Relaxed structures from a DFT study of an O vacancy near the interface of amorphous HfO2 on amorphous InGaZnO4

They can include metastable forms and reference structures, such as a clean host or a free molecule. Learned potentials proposed many of the starting structures, and made any amorphous part.

A periodic cell (Ga20Hf40In20O159Zn20, charge +1, net moment 1 μB), relaxed in r2SCAN:
259
Lattice="11 0 0 0 11 0 0 0 26.3517" pbc="T T T"
O 7.874 1.037 0.057
O 6.048 8.395 0.105
In 1.736 9.314 0.232
O 4.391 5.702 0.437
O 5.205 0.075 0.459
Ga 0.897 4.345 0.718
O 3.44 8.258 0.687
In 9.53 2.154 0.856
O 10.408 5.596 0.878
Zn 5.258 2.011 0.974
O 0.204 7.979 1.14
Zn 6.947 7.419 1.529
O 7.64 9.768 1.538
O 7.171 5.37 1.67
In 4.878 9.549 1.809
In 9.714 9.592 1.828
In 1.911 1.056 1.873
O 0.772 10.296 1.888
O 0.814 2.868 2.006
O 1.844 5.392 2.006
Zn 7.283 0.581 2.067
O 3.687 2.165 2.181
Ga 8.997 5.473 2.151
In 3.651 6.587 2.201
O 8.758 7.408 2.224
O 6.63 2.391 2.37
Ga 0.667 6.8 2.495
O 9.283 0.855 2.638
O 9.249 3.656 2.62
O 5.378 7.725 2.789
O 3.252 10.481 2.811
Zn 2.93 3.764 2.897
Zn 6.169 4.173 2.883
O 1.998 7.852 3.169
O 5.871 10.829 3.405
O 4.506 4.853 3.473
Ga 1.716 9.659 3.565
Zn 4.295 0.972 3.683
O 10.453 5.965 3.655
Zn 8.166 2.443 3.836
In 0.095 3.857 3.787
O 10.227 9.262 3.955
O 1.235 0.618 4.111
In 9.042 7.575 4.365
O 7.66 5.967 4.545
In 10.197 0.367 4.584
O 1.975 3.979 4.598
In 5.777 7.146 4.756
O 3.675 6.773 4.93
Ga 6.851 10.351 4.853
O 6.794 3.246 5.024
O 7.292 8.612 5.049
O 8.179 0.648 5.238
O 10.171 2.636 5.179
O 3.77 1.803 5.357
O 2.161 9.497 5.429
In 3.643 4.755 5.558
Ga 7.252 4.778 5.9
In 2.064 0.722 6.078
Zn 5.464 2.142 6.062
Ga 3.001 7.986 6.06
O 5.958 0.064 6.317
O 5.63 5.574 6.326
O 10.962 10.751 6.508
O 4.719 8.439 6.734
Zn 0.619 8.99 6.832
Ga 10.596 3.071 6.925
Ga 7.737 0.951 7.091
O 1.674 7.412 7.221
O 0.024 4.8 7.394
O 8.3 4.85 7.412
Ga 4.857 10.125 7.47
O 0.99 1.962 7.583
O 3.237 4.547 7.586
Ga 9.682 6.102 7.604
O 6.465 2.219 7.71
Zn 5.572 6.945 7.732
O 3.131 10.757 7.711
O 9.185 2.156 7.766
Zn 1.682 5.627 8.104
O 8.477 10.562 8.053
In 10.389 0.418 8.465
O 7.225 7.265 8.67
O 0.618 9.561 8.859
In 7.777 3.446 8.953
O 5.746 10.412 9.027
Zn 1.988 2.33 9.165
Ga 4.176 4.553 9.268
O 4.506 6.458 9.261
O 10.267 6.705 9.313
In 7.546 9.196 9.275
Ga 2.394 10.06 9.293
Zn 5.475 1.39 9.435
O 3.91 2.694 9.534
O 6.08 4.477 10.012
O 3.633 8.922 9.999
O 2.367 5.435 10.088
Ga 10.894 8.366 10.105
O 2.115 0.523 10.292
O 7.149 1.951 10.298
O 10.078 0.942 10.424
O 9.042 3.977 10.564
In 6.324 6.589 10.561
Ga 3.149 7.158 10.56
O 9.263 9.049 10.612
Ga 9.624 5.708 10.773
O 1.306 2.806 10.935
O 1.392 7.923 11.084
O 6.468 8.765 11.08
Ga 4.913 9.843 11.119
O 5.014 0.674 11.282
In 8.303 0.65 11.386
Zn 0.632 0.623 11.588
In 3.366 1.87 11.571
Ga 1.685 4.45 11.639
O 8.179 6.447 11.61
Zn 6.726 3.321 11.724
O 10.99 5.256 11.907
O 4.532 6.755 11.877
O 3.48 3.952 12.11
In 9.866 3.239 12.439
In 8.58 8.45 12.573
O 0.255 9.944 12.554
O 4.226 9.42 12.793
O 7.927 2.173 12.891
Ga 4.449 5.241 12.895
Ga 1.051 8.331 12.979
O 8.007 10.492 13.027
O 6.17 4.532 13.138
O 10.767 1.558 13.197
O 2.622 1.02 13.312
O 2.007 6.692 13.442
O 10.382 7.497 13.381
Zn 5.515 8.264 13.505
O 1.16 3.921 13.578
Zn 7.753 5.779 13.716
O 7.207 7.609 13.839
O 9.383 4.602 13.979
Zn 10.301 10.715 13.98
Hf 0.211 5.73 14.136
Zn 3.273 10.335 14.158
Hf 1.425 2.134 14.469
Hf 7.415 0.963 14.628
O 4.249 5.518 14.72
O 1.846 8.863 14.733
O 5.648 2.256 15.06
Hf 2.983 7.14 15.269
O 4.706 8.217 15.329
Hf 5.66 4.233 15.403
O 8.971 10.877 15.38
O 0.67 0.318 15.513
O 8.424 2.351 15.722
O 7.338 5.191 15.67
O 6.088 10.829 15.728
O 2.876 2.626 15.84
O 1.637 5.662 15.823
O 0.082 2.795 15.925
O 10.185 6.013 15.916
O 3.344 10.74 16.058
Hf 9.183 4.261 16.198
Hf 4.524 1.264 16.523
Hf 9.997 1.157 16.574
Hf 1.305 9.738 16.719
Hf 5.841 9.038 16.781
O 7.516 8.044 16.925
O 2.398 7.856 17.134
O 10.803 8.259 17.128
O 5.374 4.271 17.334
Hf 0.594 6.41 17.446
Hf 1.765 3.351 17.482
O 10.884 4.336 17.651
O 10.482 10.604 17.821
O 5.088 7.401 17.912
O 5.851 1.465 18.036
O 8.304 4.613 17.964
Hf 6.747 6.106 18.148
Hf 9.04 8.751 18.136
O 9.329 1.983 18.299
O 3.468 2.272 18.26
O 2.251 10.261 18.352
O 5.101 9.918 18.526
O 2.114 5.141 18.55
O 7.958 10.4 18.556
O 1.025 1.977 18.658
Hf 3.544 8.493 19.009
Hf 5.215 3.209 19.148
O 8.118 7.18 19.197
Hf 9.827 3.783 19.305
O 10.59 6.121 19.32
Hf 9.667 0.422 19.64
Hf 6.31 0.246 19.744
Hf 2.556 0.838 19.679
O 5.842 5.285 19.698
O 1.666 7.765 19.686
O 9.979 8.922 19.976
O 6.841 2.497 20.161
O 4.556 1.267 20.372
Hf 1.389 5.759 20.372
O 8.64 4.782 20.55
O 0.508 0.167 20.613
O 2.99 9.918 20.615
O 0.429 4.027 20.725
O 4.267 7.591 20.657
O 9.686 2.204 20.76
O 4.16 3.824 20.785
O 8.109 0.164 20.923
Hf 9.263 6.698 20.909
Hf 0.798 9.117 21.034
O 2.269 1.988 21.386
O 5.982 9.917 21.445
Hf 4.68 5.712 21.58
Hf 7.534 3.536 21.727
O 0.167 7.016 21.752
Hf 0.378 2.233 21.867
O 7.897 7.822 21.858
O 2.555 5.926 21.985
Hf 4.18 9.214 22.247
Hf 4.125 2.325 22.311
O 6.518 5.199 22.283
Hf 7.894 9.771 22.389
O 2.078 8.681 22.606
O 10.072 9.54 22.573
O 4.025 0.215 22.838
O 6.163 2.409 22.874
O 8.966 5.651 22.878
O 5.087 7.382 23.096
O 8.716 2.898 23.248
O 4.155 4.278 23.204
Hf 1.533 6.951 23.444
O 0.61 0.81 23.455
O 0.411 3.392 23.521
Hf 7.256 6.717 23.562
O 8.521 0.12 24.009
O 7.267 8.755 24.122
O 3.267 2.115 24.3
Hf 9.704 4.414 24.34
Hf 10.404 10.409 24.363
O 3.951 9.256 24.519
O 6.125 0.289 24.553
Hf 7.324 1.97 24.554
O 0.098 6.019 24.605
O 2.952 6.32 24.705
Hf 4.129 0.23 24.858
O 5.894 5.827 24.88
O 0.614 8.625 24.895
Hf 1.208 2.061 24.997
Hf 4.006 4.337 25.166
O 8.485 6.346 25.285
Hf 4.574 7.404 25.303
O 8.265 3.574 25.619
O 5.584 3.059 25.721
Hf 7.27 10.015 25.787
O 10.804 0.799 25.934
O 10.765 3.34 25.932
Hf 10.155 7.271 25.871
O 9.308 9.258 25.911
O 2.275 3.681 26.018
O 2.387 0.377 26.118
Zn 6.842 4.777 26.213

A periodic cell (Ga20Hf40In20O159Zn20, charge +2), relaxed in r2SCAN:
259
Lattice="11 0 0 0 11 0 0 0 26.3517" pbc="T T T"
O 7.834 0.975 0.035
O 5.983 8.375 0.073
In 1.694 9.295 0.219
O 5.161 0.065 0.44
O 4.33 5.684 0.416
Ga 0.862 4.325 0.719
O 3.394 8.243 0.672
In 9.457 2.134 0.825
O 10.351 5.527 0.832
Zn 5.177 1.992 0.963
O 0.18 7.956 1.137
Zn 6.848 7.311 1.437
O 7.59 9.745 1.538
O 7.103 5.3 1.611
In 4.847 9.539 1.785
In 9.693 9.68 1.751
In 1.873 1.054 1.861
O 0.754 10.291 1.873
Zn 7.209 0.556 2.025
O 0.823 2.892 2.048
O 1.78 5.418 1.989
O 8.71 7.352 1.992
Ga 8.932 5.418 2.08
O 3.649 2.159 2.202
In 3.588 6.587 2.168
O 6.612 2.389 2.286
Ga 0.627 6.821 2.521
O 9.242 0.858 2.613
O 9.211 3.64 2.645
O 5.332 7.717 2.74
Zn 6.058 4.143 2.813
O 3.227 10.478 2.777
Zn 2.827 3.754 2.874
O 1.96 7.864 3.193
O 4.421 4.864 3.423
O 5.826 10.845 3.413
O 10.361 6.001 3.632
Ga 1.72 9.672 3.579
Zn 4.217 0.947 3.707
Zn 8.084 2.395 3.762
In 0.029 3.871 3.818
O 10.116 9.28 3.878
O 1.201 0.587 4.115
In 8.896 7.629 4.104
O 7.525 6.039 4.324
In 10.177 0.348 4.596
O 1.918 4.04 4.595
In 5.704 7.239 4.727
Ga 6.827 10.392 4.849
O 6.7 3.236 4.931
O 3.635 6.833 4.958
O 7.267 8.648 5.035
O 8.163 0.691 5.224
O 10.235 2.581 5.229
O 3.698 1.755 5.387
O 2.194 9.555 5.435
In 3.625 4.792 5.481
Ga 7.199 4.828 5.66
Zn 5.405 2.164 6.029
In 1.997 0.665 6.13
Ga 3.013 8.076 6.098
O 5.609 5.594 6.242
O 5.96 0.125 6.325
O 10.945 10.677 6.547
O 4.761 8.524 6.707
Ga 10.607 3.075 6.961
O 8.387 4.863 7.01
Ga 7.729 1.008 7.07
Zn 0.458 8.875 7.052
O 0.076 4.82 7.34
O 1.83 7.505 7.367
O 3.213 4.447 7.5
Ga 4.843 10.199 7.475
O 0.934 1.915 7.72
O 6.444 2.272 7.691
Zn 5.496 6.923 7.666
O 9.147 2.199 7.812
O 3.141 10.842 7.813
Zn 1.737 5.645 7.926
Ga 9.652 5.892 7.913
O 8.444 10.559 8.001
O 10.242 7.609 8.193
In 10.327 0.453 8.479
O 7.148 7.199 8.624
In 7.683 3.746 8.738
O 5.771 10.468 9.024
Ga 4.098 4.578 9.143
O 4.282 6.572 9.11
In 7.52 9.131 9.097
O 0.663 9.767 9.056
Zn 1.894 2.36 9.349
Zn 5.609 1.568 9.385
Ga 2.443 10.208 9.421
O 9.178 5.082 9.49
O 5.927 4.647 9.575
O 3.865 2.7 9.664
Ga 10.959 8.237 9.855
O 2.335 5.302 10.066
O 3.629 9.029 10.143
O 7.252 2.473 10.342
O 9.747 0.425 10.495
O 2.19 0.645 10.544
In 6.193 6.577 10.496
Ga 3.102 7.156 10.468
O 0.628 2.904 10.804
O 9.387 7.934 10.807
O 6.601 8.709 10.949
Ga 9.301 6.035 11.038
O 1.374 7.806 10.97
Ga 5.092 9.819 11.074
O 5.504 0.675 11.26
In 7.905 0.83 11.398
Zn 0.439 0.628 11.496
Ga 1.417 4.437 11.475
In 3.748 1.747 11.632
O 4.42 6.573 11.748
O 7.663 5.584 11.758
Zn 6.987 3.639 11.906
O 10.752 5.348 11.878
O 3.1 3.676 12.354
O 0.092 9.853 12.514
In 10.115 3.175 12.709
Ga 4.171 5.133 12.841
In 9.022 8.863 12.79
O 4.518 9.493 12.799
O 8.22 2.296 12.908
Ga 1.125 8.292 12.898
O 7.935 10.632 13.077
O 5.731 4.19 13.188
O 0.343 1.548 13.259
O 2.012 6.667 13.38
O 3.121 1.026 13.452
O 0.99 4.061 13.46
O 10.487 7.581 13.567
O 7.522 7.746 13.63
Zn 5.831 8.446 13.597
Zn 7.724 5.885 13.801
O 9.355 4.678 14.02
Hf 2.028 2.503 14.231
Hf 0.146 5.8 14.192
Zn 0.015 10.826 14.178
Zn 3.487 10.264 14.265
O 1.972 8.916 14.589
O 4.112 5.532 14.653
Hf 7.812 0.943 14.765
O 6.118 2.243 15.197
Hf 2.987 7.166 15.218
O 4.791 8.138 15.247
O 9.471 0.005 15.371
Hf 5.427 4.141 15.367
O 7.138 5.199 15.555
O 1.082 0.194 15.743
O 8.984 2.426 15.696
O 3.515 2.901 15.694
O 0.869 2.686 15.822
O 1.589 5.661 15.758
O 6.573 10.808 15.877
O 10.102 6.048 15.961
O 4.011 10.576 16.121
Hf 8.974 4.391 16.185
Hf 4.886 1.273 16.547
Hf 10.5 1.339 16.709
Hf 5.711 9.126 16.781
O 7.379 8.033 16.946
Hf 1.145 9.581 16.889
O 2.304 7.792 17.081
O 10.682 8.151 17.214
Hf 1.982 3.336 17.41
O 5.385 4.301 17.369
Hf 0.543 6.312 17.431
O 10.793 4.124 17.477
O 4.943 7.416 17.883
O 10.514 10.569 17.872
O 8.163 4.624 17.96
O 6.009 1.466 18.135
Hf 6.586 6.118 18.123
O 3.562 2.208 18.188
Hf 8.913 8.682 18.159
O 9.36 1.911 18.313
O 2.317 10.192 18.308
O 1.095 1.857 18.39
O 2.052 5.101 18.499
O 5.118 9.884 18.639
O 7.94 10.353 18.657
Hf 3.504 8.46 19.039
Hf 5.255 3.226 19.195
O 8.024 7.132 19.193
Hf 9.794 3.753 19.262
O 10.541 5.972 19.256
Hf 9.588 0.392 19.642
Hf 2.583 0.781 19.641
O 5.739 5.33 19.717
O 1.611 7.723 19.667
Hf 6.293 0.189 19.834
O 9.919 8.759 19.994
O 6.839 2.561 20.242
O 4.551 1.252 20.371
Hf 1.341 5.707 20.366
O 8.609 4.754 20.503
O 0.463 0.121 20.555
O 0.442 3.931 20.631
O 2.95 9.91 20.617
O 4.209 7.583 20.692
O 9.664 2.185 20.76
O 4.096 3.802 20.762
Hf 9.205 6.666 20.861
O 8.072 0.151 20.995
Hf 0.716 9.084 21.037
O 2.239 1.929 21.322
O 5.954 9.862 21.501
Hf 4.618 5.691 21.589
O 0.109 6.907 21.723
Hf 7.568 3.572 21.799
Hf 0.355 2.184 21.855
O 7.882 7.754 21.884
O 2.495 5.883 21.974
Hf 4.097 2.306 22.3
O 6.448 5.183 22.279
Hf 4.117 9.186 22.267
Hf 7.862 9.711 22.414
O 2.008 8.633 22.585
O 10.067 9.492 22.551
O 3.988 0.197 22.826
O 6.133 2.406 22.889
O 8.868 5.484 22.86
O 5.031 7.362 23.114
O 4.099 4.249 23.187
O 8.713 2.807 23.296
O 0.585 0.767 23.441
Hf 1.46 6.907 23.439
O 0.388 3.361 23.502
Hf 7.21 6.658 23.571
O 8.491 0.047 24.008
O 7.25 8.69 24.133
O 3.225 2.094 24.279
Hf 9.675 4.363 24.367
Hf 10.382 10.366 24.355
O 6.09 0.225 24.524
Hf 7.287 1.906 24.543
O 3.874 9.238 24.509
O 0.022 5.998 24.597
O 2.887 6.284 24.686
Hf 4.091 0.211 24.846
O 5.831 5.782 24.871
O 0.563 8.585 24.895
Hf 1.177 2.019 24.989
Hf 3.954 4.306 25.151
O 8.438 6.287 25.262
Hf 4.51 7.372 25.285
O 5.527 3.018 25.702
O 8.238 3.504 25.652
Hf 7.233 9.967 25.777
O 10.762 0.745 25.924
O 10.748 3.277 25.938
Hf 10.087 7.237 25.906
O 9.272 9.235 25.913
O 2.238 3.644 26.023
O 2.35 0.37 26.104
Zn 6.78 4.692 26.169

A periodic cell (Ga20Hf40In20O159Zn20), relaxed in r2SCAN:
259
Lattice="11 0 0 0 11 0 0 0 26.3517" pbc="T T T"
O 7.88 1.041 0.067
O 6.06 8.392 0.118
In 1.71 9.314 0.258
O 4.379 5.705 0.439
O 5.193 0.076 0.473
Ga 0.866 4.34 0.721
O 3.43 8.26 0.678
In 9.544 2.147 0.903
O 10.383 5.613 0.932
Zn 5.244 2.018 0.986
O 0.195 7.966 1.144
O 7.652 9.756 1.54
Zn 7.016 7.529 1.626
O 7.196 5.445 1.69
In 4.839 9.555 1.817
In 1.884 1.038 1.907
In 9.691 9.485 1.947
O 0.725 10.29 1.891
O 0.742 2.829 1.977
O 1.852 5.358 1.995
Zn 7.271 0.576 2.075
O 3.664 2.146 2.187
In 3.646 6.594 2.213
Ga 8.99 5.53 2.307
O 6.614 2.401 2.362
O 8.791 7.459 2.437
Ga 0.65 6.756 2.486
O 9.246 0.858 2.679
O 9.225 3.665 2.651
O 5.37 7.746 2.786
O 3.204 10.451 2.825
Zn 2.97 3.77 2.887
Zn 6.21 4.203 2.875
O 1.981 7.824 3.152
O 5.865 10.816 3.415
O 4.529 4.87 3.46
Ga 1.629 9.623 3.586
Zn 4.266 0.935 3.695
O 10.496 5.908 3.689
Zn 8.158 2.431 3.842
In 0.112 3.819 3.795
O 10.35 9.253 4.026
O 1.224 0.638 4.111
O 7.674 5.916 4.498
In 10.193 0.372 4.607
O 2.01 3.967 4.577
In 5.834 7.126 4.723
In 9.206 7.511 4.75
O 3.709 6.801 4.923
Ga 6.848 10.324 4.868
O 6.786 3.221 5.031
O 7.32 8.596 5.064
O 10.18 2.619 5.193
O 8.173 0.629 5.251
O 3.76 1.758 5.366
O 2.138 9.487 5.432
In 3.653 4.785 5.55
Ga 7.269 4.762 5.886
In 2.045 0.702 6.086
Zn 5.451 2.135 6.054
Ga 3.02 8.003 6.066
O 5.962 0.062 6.331
O 5.645 5.572 6.314
O 10.969 10.749 6.517
O 4.722 8.462 6.749
Zn 0.559 8.934 6.797
Ga 10.588 3.095 6.934
Ga 7.729 0.962 7.091
O 1.721 7.422 7.245
O 0.04 4.823 7.327
Ga 9.735 6.228 7.345
O 8.342 4.877 7.373
Ga 4.856 10.139 7.487
O 0.977 1.966 7.596
O 3.242 4.547 7.574
O 6.454 2.232 7.707
Zn 5.558 6.949 7.709
O 3.132 10.772 7.721
O 9.179 2.163 7.763
Zn 1.668 5.622 8.083
O 8.47 10.579 8.063
In 10.391 0.425 8.458
O 7.181 7.288 8.675
O 0.616 9.563 8.838
In 7.784 3.488 8.909
O 5.74 10.427 9.052
Zn 1.988 2.326 9.164
O 10.268 6.707 9.212
Ga 4.17 4.562 9.252
O 4.495 6.466 9.251
In 7.551 9.201 9.268
Ga 2.383 10.056 9.285
Zn 5.481 1.417 9.432
O 3.905 2.704 9.54
O 6.076 4.489 9.997
Ga 10.892 8.325 10.035
O 3.633 8.934 10.003
O 2.368 5.432 10.081
O 2.124 0.521 10.298
O 7.161 1.981 10.273
O 10.078 0.947 10.421
O 9.046 3.978 10.536
In 6.322 6.601 10.545
Ga 3.145 7.163 10.538
O 9.281 9.038 10.587
Ga 9.636 5.713 10.674
O 1.301 2.805 10.938
O 1.383 7.922 11.059
O 6.483 8.787 11.093
Ga 4.922 9.867 11.103
O 5.034 0.7 11.297
In 8.291 0.671 11.366
Zn 0.629 0.627 11.578
In 3.368 1.877 11.571
Ga 1.677 4.46 11.623
O 8.197 6.44 11.564
Zn 6.73 3.34 11.694
O 10.977 5.27 11.87
O 4.531 6.766 11.868
O 3.466 3.956 12.121
In 9.871 3.258 12.404
In 8.576 8.442 12.528
O 0.279 9.967 12.568
O 4.235 9.442 12.784
O 7.916 2.184 12.882
Ga 4.447 5.249 12.881
Ga 1.046 8.339 12.953
O 8.064 10.504 13.018
O 6.167 4.537 13.124
O 10.754 1.574 13.193
O 2.625 1.036 13.319
O 2.002 6.705 13.43
O 10.378 7.512 13.373
Zn 5.514 8.265 13.483
O 1.141 3.935 13.567
Zn 7.757 5.776 13.679
O 7.207 7.603 13.805
O 9.38 4.608 13.964
Zn 10.256 10.724 13.951
Hf 0.2 5.745 14.116
Zn 3.266 10.342 14.147
Hf 1.406 2.143 14.456
Hf 7.413 0.981 14.618
O 4.246 5.528 14.709
O 1.846 8.87 14.73
O 5.643 2.267 15.054
Hf 2.977 7.149 15.258
O 4.707 8.22 15.316
Hf 5.658 4.245 15.392
O 8.957 10.888 15.385
O 0.662 0.328 15.513
O 8.417 2.361 15.717
O 7.337 5.198 15.653
O 6.085 10.84 15.719
O 2.862 2.63 15.837
O 1.63 5.675 15.812
O 0.073 2.804 15.923
O 10.182 6.021 15.905
O 3.345 10.744 16.054
Hf 9.179 4.272 16.185
Hf 4.516 1.275 16.515
Hf 9.992 1.161 16.57
Hf 1.301 9.745 16.709
Hf 5.832 9.048 16.771
O 7.51 8.06 16.918
O 2.396 7.861 17.13
O 10.798 8.265 17.126
O 5.373 4.273 17.326
Hf 0.591 6.416 17.438
Hf 1.755 3.354 17.477
O 10.877 4.345 17.646
O 10.472 10.608 17.819
O 5.083 7.406 17.904
O 5.839 1.466 18.032
O 8.299 4.621 17.951
Hf 6.736 6.109 18.148
Hf 9.034 8.757 18.134
O 9.322 1.987 18.298
O 3.46 2.28 18.259
O 2.246 10.267 18.347
O 2.105 5.147 18.546
O 5.096 9.918 18.525
O 7.952 10.406 18.558
O 1.016 1.979 18.653
Hf 3.537 8.497 19.008
Hf 5.208 3.211 19.148
O 8.109 7.185 19.192
Hf 9.819 3.786 19.3
O 10.58 6.127 19.316
Hf 9.658 0.426 19.639
Hf 6.301 0.247 19.747
Hf 2.549 0.84 19.679
O 5.83 5.287 19.692
O 1.656 7.771 19.684
O 9.973 8.931 19.973
O 6.833 2.494 20.158
O 4.548 1.265 20.37
Hf 1.379 5.764 20.371
O 8.623 4.779 20.539
O 0.501 0.169 20.611
O 2.985 9.92 20.614
O 0.42 4.03 20.719
O 4.256 7.588 20.652
O 9.677 2.208 20.762
O 4.158 3.821 20.789
O 8.103 0.165 20.926
Hf 9.255 6.691 20.908
Hf 0.787 9.119 21.04
O 2.261 1.99 21.384
O 5.978 9.916 21.442
Hf 4.67 5.711 21.587
Hf 7.531 3.523 21.732
O 0.158 7.017 21.75
Hf 0.37 2.231 21.871
O 7.897 7.822 21.855
O 2.545 5.923 21.985
Hf 4.116 2.323 22.322
O 6.512 5.191 22.279
Hf 4.177 9.214 22.252
Hf 7.894 9.772 22.395
O 2.075 8.678 22.604
O 10.07 9.541 22.573
O 4.024 0.213 22.842
O 6.154 2.406 22.871
O 8.958 5.643 22.865
O 5.086 7.372 23.085
O 4.146 4.276 23.214
O 8.704 2.885 23.258
O 0.598 0.808 23.453
O 0.399 3.389 23.52
Hf 1.53 6.951 23.454
Hf 7.245 6.715 23.554
O 8.511 0.102 24.019
O 7.243 8.751 24.114
O 3.247 2.102 24.298
Hf 9.683 4.409 24.342
Hf 10.394 10.403 24.38
O 3.965 9.253 24.51
O 6.117 0.293 24.571
Hf 7.296 1.988 24.584
O 0.096 6.006 24.61
O 2.955 6.332 24.701
Hf 4.12 0.227 24.871
O 5.89 5.828 24.883
O 0.616 8.614 24.897
Hf 1.193 2.06 25.001
Hf 4.004 4.339 25.182
O 8.485 6.337 25.27
Hf 4.582 7.409 25.321
O 8.229 3.598 25.608
O 5.565 3.044 25.715
Hf 7.28 10.009 25.79
O 10.794 0.801 25.926
O 10.733 3.347 25.928
Hf 10.155 7.261 25.873
O 9.296 9.225 25.897
O 2.255 3.685 26.012
O 2.377 0.366 26.126
Zn 6.891 4.865 26.238
